Relaxed crystal structures

Mg2PdO4 (P4122), relaxed in r2SCAN:
{"group": "P4_122", "cell": {"a": 5.999, "c": 8.442}, "sites": [["Mg", "4c", 0.251, 0.251, 0.375], ["Mg", "4a", 0, 0.2432, 0], ["Pd", "4b", 0.5, 0.2465, 0], ["O", "8d", 0.9804, 0.7418, 0.2556], ["O", "8d", 0.5205, 0.2537, 0.2372]]}

Mg2PdO4 (P1), relaxed in r2SCAN:
{"group": "P1", "cell": {"a": 6.041, "b": 5.985, "c": 8.441, "alpha": 90.5, "beta": 90.48, "gamma": 90.11}, "sites": [["Mg", "1a", 0.25, 0.25, 0.375], ["Mg", "1a", 0.7474, 0.749, 0.8745], ["Mg", "1a", 0.7286, 0.2659, 0.6313], ["Mg", "1a", 0.2316, 0.769, 0.1513], ["Mg", "1a", 0.7444, 0.0044, 0.2638], ["Mg", "1a", 0.7444, 0.5117, 0.2636], ["Mg", "1a", -0.0134, 0.7624, 0.5009], ["Mg", "1a", 0.2359, 0.0074, 0.7505], ["Pd", "1a", -0.0114, 0.257, 0.0094], ["Pd", "1a", 0.4906, 0.2568, 0.0086], ["Pd", "1a", 0.4899, 0.7608, 0.5075], ["Pd", "1a", 0.2378, 0.5091, 0.7565], ["O", "1a", 0.9774, 0.2571, 0.2433], ["O", "1a", 0.5127, 0.2574, 0.2413], ["O", "1a", 0.2453, 0.9903, 0.5139], ["O", "1a", 0.2436, 0.5249, 0.5219], ["O", "1a", 0.9648, 0.7576, 0.2618], ["O", "1a", 0.5047, 0.7587, 0.2725], ["O", "1a", 0.2396, 0.4852, 1], ["O", "1a", 0.2394, 0.0348, 1.001], ["O", "1a", 0.4652, 0.2612, 0.7695], ["O", "1a", 0.007, 0.2651, 0.7672], ["O", "1a", 0.7296, 0.9892, 0.5074], ["O", "1a", 0.7322, 0.5308, 0.5036], ["O", "1a", 0.4674, 0.7527, 0.7508], ["O", "1a", 0.0161, 0.7529, 0.7522], ["O", "1a", 0.7389, 0.4796, 0.0133], ["O", "1a", 0.7387, 0.0353, 0.0092]]}

Mg2PtO4 (P1), relaxed in r2SCAN:
{"group": "P1", "cell": {"a": 6.096, "b": 5.997, "c": 8.489, "alpha": 90.86, "beta": 90.54, "gamma": 89.98}, "sites": [["Mg", "1a", 0.25, 0.25, 0.375], ["Mg", "1a", 0.7479, 0.7475, 0.8743], ["Mg", "1a", 0.7296, 0.2657, 0.6303], ["Mg", "1a", 0.2324, 0.7686, 0.1537], ["Mg", "1a", 0.7467, 0.0028, 0.2651], ["Mg", "1a", 0.7466, 0.5105, 0.265], ["Mg", "1a", 0.9872, 0.7639, 0.5003], ["Mg", "1a", 0.2351, 0.0067, 0.7494], ["Pt", "1a", 0.9888, 0.254, 0.0098], ["Pt", "1a", 0.4912, 0.2539, 0.0095], ["Pt", "1a", 0.4915, 0.7616, 0.5068], ["Pt", "1a", 0.2376, 0.509, 0.7563], ["O", "1a", 0.9779, 0.2547, 0.2448], ["O", "1a", 0.514, 0.2561, 0.2437], ["O", "1a", 0.2448, 0.9915, 0.5139], ["O", "1a", 0.2453, 0.5265, 0.5212], ["O", "1a", 0.9666, 0.7555, 0.2627], ["O", "1a", 0.5073, 0.7583, 0.2705], ["O", "1a", 0.2394, 0.4818, -0.0001], ["O", "1a", 0.2404, 0.0316, 0.0013], ["O", "1a", 0.4658, 0.2593, 0.769], ["O", "1a", 0.0069, 0.2644, 0.7673], ["O", "1a", 0.7322, 0.9902, 0.5066], ["O", "1a", 0.7353, 0.5309, 0.5043], ["O", "1a", 0.4682, 0.7529, 0.7504], ["O", "1a", 0.0148, 0.755, 0.752], ["O", "1a", 0.7391, 0.4777, 0.0133], ["O", "1a", 0.7393, 0.0327, 0.0103]]}

Mg2PtO4 (Cm), relaxed in r2SCAN:
{"group": "Cm", "cell": {"a": 10.42, "b": 6.057, "c": 10.443, "beta": 109.52}, "sites": [["Mg", "4b", 0.5, 0.2448, 0.75], ["Mg", "2a", 0.4971, 0, 0.5148], ["Mg", "2a", 0.2564, 0, 0.2632], ["Mg", "2a", 0.197, 0, 0.58], ["Mg", "2a", 0.8224, 0, 0.45], ["Mg", "2a", 0.6835, 0, 0.0616], ["Mg", "2a", 0.311, 0, 0.9388], ["Pt", "4b", 0.0031, 0.2511, 0.2595], ["Pt", "2a", 0.0053, 0, 0.0058], ["Pt", "2a", 0.7515, 0, 0.7544], ["O", "2a", 0.1169, 0, 0.3677], ["O", "2a", 0.3888, 0, 0.6372], ["O", "4b", 0.1279, 0.2722, 0.6365], ["O", "2a", 0.8803, 0, 0.6458], ["O", "2a", 0.6103, 0, 0.372], ["O", "4b", 0.8835, 0.265, 0.3743], ["O", "2a", 0.626, 0, 0.8679], ["O", "2a", 0.8942, 0, 0.1408], ["O", "4b", 0.6223, 0.2702, 0.1367], ["O", "2a", 0.3877, 0, 0.1477], ["O", "2a", 0.1128, 0, 0.8819], ["O", "4b", 0.3834, 0.2751, 0.8817]]}

Mg2PdO4 (Cm), relaxed in r2SCAN:
{"group": "Cm", "cell": {"a": 10.41, "b": 6.003, "c": 10.385, "beta": 109.8}, "sites": [["Mg", "4b", 0.5, 0.2449, 0.75], ["Mg", "2a", 0.4995, 0, 0.5124], ["Mg", "2a", 0.2552, 0, 0.2601], ["Mg", "2a", 0.1977, 0, 0.5777], ["Mg", "2a", 0.822, 0, 0.4475], ["Mg", "2a", 0.6824, 0, 0.0608], ["Mg", "2a", 0.3093, 0, 0.9388], ["Pd", "4b", 0.0019, 0.2507, 0.257], ["Pd", "2a", 0.0027, 0, 0.0047], ["Pd", "2a", 0.7521, 0, 0.7539], ["O", "2a", 0.1168, 0, 0.3655], ["O", "2a", 0.3894, 0, 0.6335], ["O", "4b", 0.1294, 0.2715, 0.6374], ["O", "2a", 0.8789, 0, 0.6448], ["O", "2a", 0.6103, 0, 0.3696], ["O", "4b", 0.8847, 0.2645, 0.3722], ["O", "2a", 0.6276, 0, 0.866], ["O", "2a", 0.892, 0, 0.1388], ["O", "4b", 0.6199, 0.2702, 0.1347], ["O", "2a", 0.3863, 0, 0.1462], ["O", "2a", 0.1106, 0, 0.8832], ["O", "4b", 0.383, 0.2733, 0.8804]]}

MgCdPtO4 (Imma), relaxed in r2SCAN:
{"group": "Imma", "cell": {"a": 6.094, "b": 6.312, "c": 8.831}, "sites": [["Pt", "4a", 0, 0, 0], ["Mg", "4d", 0.25, 0.25, 0.75], ["Cd", "4e", 0, 0.25, 0.3538], ["O", "8h", 0, 0.9646, 0.2286], ["O", "8i", 0.2878, 0.25, 0.5097]]}

MgCdNiO4 (Imma), relaxed in r2SCAN:
{"group": "Imma", "cell": {"a": 6.001, "b": 5.918, "c": 8.717}, "sites": [["Ni", "4a", 0, 0, 0], ["Mg", "4d", 0.25, 0.25, 0.75], ["Cd", "4e", 0, 0.25, 0.3612], ["O", "8h", 0, 0.9727, 0.214], ["O", "8i", 0.2964, 0.25, 0.5067]]}

MgCdPtO4 (Cc), relaxed in r2SCAN:
{"group": "Cc", "cell": {"a": 8.84, "b": 8.836, "c": 13.902, "beta": 109.42}, "sites": [["Pt", "4a", 0.125, 0.2474, 0], ["Pt", "4a", 0.3754, 0.9961, 0.9989], ["Pt", "4a", 0.7922, 0.2485, 0.332], ["Mg", "4a", 0.4597, 0.7422, 0.1684], ["Mg", "4a", 0.713, 0.9948, 0.1689], ["Mg", "4a", 0.5363, 0.5015, 0.3263], ["Cd", "4a", 0.5509, 0.3842, 0.0934], ["Cd", "4a", 0.3775, 0.1181, 0.2431], ["Cd", "4a", 0.7006, 0.8826, 0.4119], ["O", "4a", 0.442, 0.5156, 0.1738], ["O", "4a", 0.7301, 0.2306, 0.1805], ["O", "4a", 0.3514, 0.2277, 0.9899], ["O", "4a", 0.6419, 0.5188, 0.9888], ["O", "4a", 0.1858, 0.2595, 0.153], ["O", "4a", 0.4678, 0.9763, 0.151], ["O", "4a", 0.2831, 0.9799, 0.3434], ["O", "4a", 0.5673, 0.2633, 0.3445], ["O", "4a", 0.608, 0.0244, 0.5089], ["O", "4a", 0.8995, 0.7314, 0.505], ["O", "4a", 0.5163, 0.7343, 0.3259], ["O", "4a", 0.8038, 0.021, 0.3259]]}

MgCdPtO4 (P1), relaxed in r2SCAN:
{"group": "P1", "cell": {"a": 6.297, "b": 6.192, "c": 8.751, "alpha": 90.94, "beta": 90.71, "gamma": 90.05}, "sites": [["Cd", "1a", 0.25, 0.25, 0.375], ["Cd", "1a", 0.7502, 0.75, 0.874], ["Cd", "1a", 0.7276, 0.2695, 0.632], ["Cd", "1a", 0.2316, 0.7773, 0.1602], ["Mg", "1a", 0.7442, 0.0074, 0.2657], ["Mg", "1a", 0.7443, 0.5136, 0.2656], ["Mg", "1a", 0.9864, 0.7654, 0.5035], ["Mg", "1a", 0.2358, 0.0106, 0.7528], ["Pt", "1a", 0.9883, 0.2599, 0.0105], ["Pt", "1a", 0.4905, 0.2597, 0.0104], ["Pt", "1a", 0.4906, 0.7627, 0.5103], ["Pt", "1a", 0.2383, 0.5126, 0.7592], ["O", "1a", 0.9615, 0.2591, 0.2384], ["O", "1a", 0.5281, 0.2599, 0.2373], ["O", "1a", 0.2453, 0.9772, 0.5232], ["O", "1a", 0.2457, 0.5423, 0.5311], ["O", "1a", 0.9489, 0.7601, 0.2721], ["O", "1a", 0.5221, 0.7615, 0.2817], ["O", "1a", 0.2392, 0.4727, 0.9949], ["O", "1a", 0.2394, 0.0524, 0.996], ["O", "1a", 0.4499, 0.2642, 0.7786], ["O", "1a", 0.0222, 0.2692, 0.7763], ["O", "1a", 0.7304, 0.9769, 0.5014], ["O", "1a", 0.7344, 0.5494, 0.4987], ["O", "1a", 0.4537, 0.7562, 0.7449], ["O", "1a", 0.0307, 0.7579, 0.7453], ["O", "1a", 0.7389, 0.4681, 0.0219], ["O", "1a", 0.7386, 0.0525, 0.0179]]}

MgCdPtO4 (P1), relaxed in HSEsol:
{"group": "P1", "cell": {"a": 6.216, "b": 6.142, "c": 8.685, "alpha": 90.75, "beta": 90.61, "gamma": 90.13}, "sites": [["Cd", "1a", 0.25, 0.25, 0.375], ["Cd", "1a", 0.7508, 0.7521, 0.8748], ["Cd", "1a", 0.73, 0.2674, 0.6306], ["Cd", "1a", 0.2327, 0.7761, 0.1565], ["Mg", "1a", 0.7443, 0.0069, 0.265], ["Mg", "1a", 0.7446, 0.5132, 0.2647], ["Mg", "1a", 0.987, 0.7642, 0.5024], ["Mg", "1a", 0.2369, 0.0099, 0.7517], ["Pt", "1a", 0.9894, 0.2608, 0.0089], ["Pt", "1a", 0.4915, 0.2604, 0.0087], ["Pt", "1a", 0.4907, 0.7612, 0.5101], ["Pt", "1a", 0.2401, 0.5117, 0.7588], ["O", "1a", 0.9642, 0.2589, 0.2351], ["O", "1a", 0.5262, 0.2594, 0.2338], ["O", "1a", 0.2482, 0.9762, 0.5222], ["O", "1a", 0.2484, 0.5396, 0.5322], ["O", "1a", 0.9506, 0.7598, 0.2707], ["O", "1a", 0.5194, 0.7607, 0.2832], ["O", "1a", 0.2406, 0.4717, 0.993], ["O", "1a", 0.2403, 0.055, 0.9962], ["O", "1a", 0.4522, 0.2662, 0.7785], ["O", "1a", 0.023, 0.2712, 0.7765], ["O", "1a", 0.7287, 0.9754, 0.5013], ["O", "1a", 0.7324, 0.5482, 0.4986], ["O", "1a", 0.4558, 0.7528, 0.7434], ["O", "1a", 0.0323, 0.7543, 0.7458], ["O", "1a", 0.7402, 0.4666, 0.0189], ["O", "1a", 0.7395, 0.0554, 0.0148]]}

MgCdPtO4 (P4122), relaxed in r2SCAN:
{"group": "P4_122", "cell": {"a": 6.213, "c": 8.804}, "sites": [["Cd", "4c", 0.2494, 0.2494, 0.375], ["Mg", "4a", 0, 0.2424, 0], ["Pt", "4b", 0.5, 0.247, 0], ["O", "8d", 0.9672, 0.7422, 0.2651], ["O", "8d", 0.5347, 0.2536, 0.2292]]}
